Relaxed surfaces of GdCsOs4Si4 (P4/mmm)

Miller indices refer to the conventional cell with roughly a = 4.2 Å, c = 11.9 Å. A slab's termination, or an adsorbate's site, needn't be the most stable one. Unless it was free, the lattice is the bulk crystal's, which may come from another functional.

A (102) slab (8 Cs, 8 Gd, 32 Os and 32 Si atoms), relaxed in r2SCAN:
80
Lattice="4.1632 0 0 0 29.268 0 0 0 30.0744" pbc="T T F"
Gd 0 0.024 8.591
Os 0 11.561 8.648
Os 0 26.257 8.692
Si 2.082 12.495 9.226
Si 2.082 27.147 9.313
Os 2.082 1.923 9.598
Si 0 9.456 9.562
Si 0 24.122 9.649
Cs 2.082 6.279 9.683
Cs 2.082 20.983 9.74
Os 2.082 16.736 9.812
Si 0 2.866 10.119
Si 0 17.638 10.244
Os 2.082 10.357 10.251
Os 2.082 25.005 10.3
Si 2.082 14.535 10.603
Si 2.082 29.15 10.794
Os 0 15.527 11.307
Os 0 0.847 11.387
Gd 0 12.276 11.573
Gd 0 26.91 11.682
Os 0 9.125 11.906
Os 0 23.757 11.979
Si 2.082 10.081 12.598
Si 2.082 24.71 12.658
Si 0 7.018 12.949
Os 2.082 14.288 12.98
Si 0 21.656 13.044
Os 2.082 28.937 13.137
Cs 2.082 3.797 13.229
Cs 2.082 18.426 13.349
Os 2.082 7.918 13.584
Si 0 15.174 13.616
Os 2.082 22.547 13.669
Si 0 0.554 13.75
Si 2.082 12.136 14.028
Si 2.082 26.753 14.115
Os 0 13.088 14.688
Os 0 27.707 14.789
Gd 0 9.904 14.99
Gd 0 24.523 15.083
Os 0 6.721 15.285
Os 0 21.34 15.384
Si 2.082 7.674 15.959
Si 2.082 22.291 16.045
Si 0 4.606 16.325
Os 2.082 11.881 16.403
Si 0 19.253 16.456
Os 2.082 26.509 16.49
Cs 2.082 16.001 16.723
Cs 2.082 1.363 16.845
Os 2.082 5.491 16.938
Si 0 12.772 17.028
Os 2.082 20.139 17.092
Si 0 27.409 17.125
Si 2.082 9.718 17.415
Si 2.082 24.345 17.475
Os 0 10.672 18.094
Os 0 25.301 18.168
Gd 0 7.518 18.392
Gd 0 22.15 18.499
Os 0 4.313 18.688
Os 0 18.899 18.765
Si 2.082 5.278 19.281
Si 2.082 19.891 19.468
Os 2.082 9.424 19.773
Si 0 16.788 19.827
Os 2.082 24.069 19.823
Si 0 2.294 19.958
Cs 2.082 13.445 20.331
Os 2.082 17.69 20.259
Si 0 10.306 20.424
Cs 2.082 28.146 20.393
Os 2.082 3.237 20.478
Si 0 24.97 20.511
Si 2.082 7.281 20.762
Si 2.082 21.93 20.846
Os 0 8.173 21.382
Os 0 22.864 21.424
Gd 0 5.138 21.483

A (111) slab (8 Cs, 8 Gd, 32 Os and 32 Si atoms), relaxed in r2SCAN with the first 34 atoms held:
80
Lattice="5.8876 0 0 0 24.7783 0 0 0 27.818" pbc="T T F"
Si 2.944 2.713 11.884
Os 1.472 8.993 11.905
Os 4.416 8.993 11.905
Si 0 15.102 11.884
Os 1.472 21.382 11.905
Os 4.416 21.382 11.905
Cs 0 5.145 12.479
Cs 2.944 17.535 12.479
Os 1.472 1.298 13.053
Os 4.416 1.298 13.053
Si 2.944 7.578 13.074
Os 1.472 13.687 13.053
Os 4.416 13.687 13.053
Si 0 19.967 13.074
Si 0 9.777 13.612
Si 2.944 22.166 13.612
Gd 2.944 10.99 13.909
Gd 0 23.379 13.909
Si 0 12.204 14.206
Si 2.944 24.593 14.206
Si 0 2.014 14.744
Si 2.944 14.403 14.744
Os 1.472 8.293 14.765
Os 4.416 8.293 14.765
Os 1.472 20.682 14.765
Os 4.416 20.682 14.765
Cs 2.944 4.446 15.339
Cs 0 16.835 15.339
Os 1.472 0.599 15.913
Os 4.416 0.599 15.913
Si 0 6.878 15.934
Os 1.472 12.988 15.913
Os 4.416 12.988 15.913
Si 2.944 19.267 15.934
Si 2.944 23.318 7.936
Gd 0 24.69 8.491
Si 0 12.676 8.785
Cs 0 18.138 9.046
Si 0 3.132 9.131
Os 1.323 22.091 9.089
Os 4.564 22.091 9.089
Cs 2.944 6.003 9.192
Si 2.944 15.434 9.155
Os 1.532 10.847 9.263
Os 4.355 10.847 9.263
Si 0 9.137 9.919
Os 1.642 1.837 10.133
Os 4.246 1.837 10.133
Os 1.433 14.046 10.162
Os 4.454 14.046 10.162
Si 2.944 20.713 10.168
Si 0 22.908 10.896
Si 2.944 10.55 11.076
Gd 2.944 24.002 11.051
Si 0 0.543 11.364
Si 2.944 12.823 11.45
Gd 0 11.646 11.485
Gd 2.944 22.723 16.333
Si 0 21.546 16.368
Si 2.944 9.047 16.454
Si 0 23.82 16.742
Gd 0 10.368 16.767
Si 2.944 11.462 16.922
Si 0 13.656 17.65
Os 1.302 7.753 17.685
Os 4.586 7.753 17.685
Os 1.511 20.324 17.656
Os 4.377 20.324 17.656
Si 2.944 0.454 17.899
Cs 0 3.587 18.626
Os 1.412 23.523 18.555
Os 4.476 23.523 18.555
Si 2.944 6.459 18.688
Os 1.621 12.279 18.729
Os 4.267 12.279 18.729
Si 0 18.936 18.663
Cs 2.944 16.232 18.772
Si 2.944 21.694 19.033
Gd 2.944 9.68 19.328
Si 0 11.054 19.884
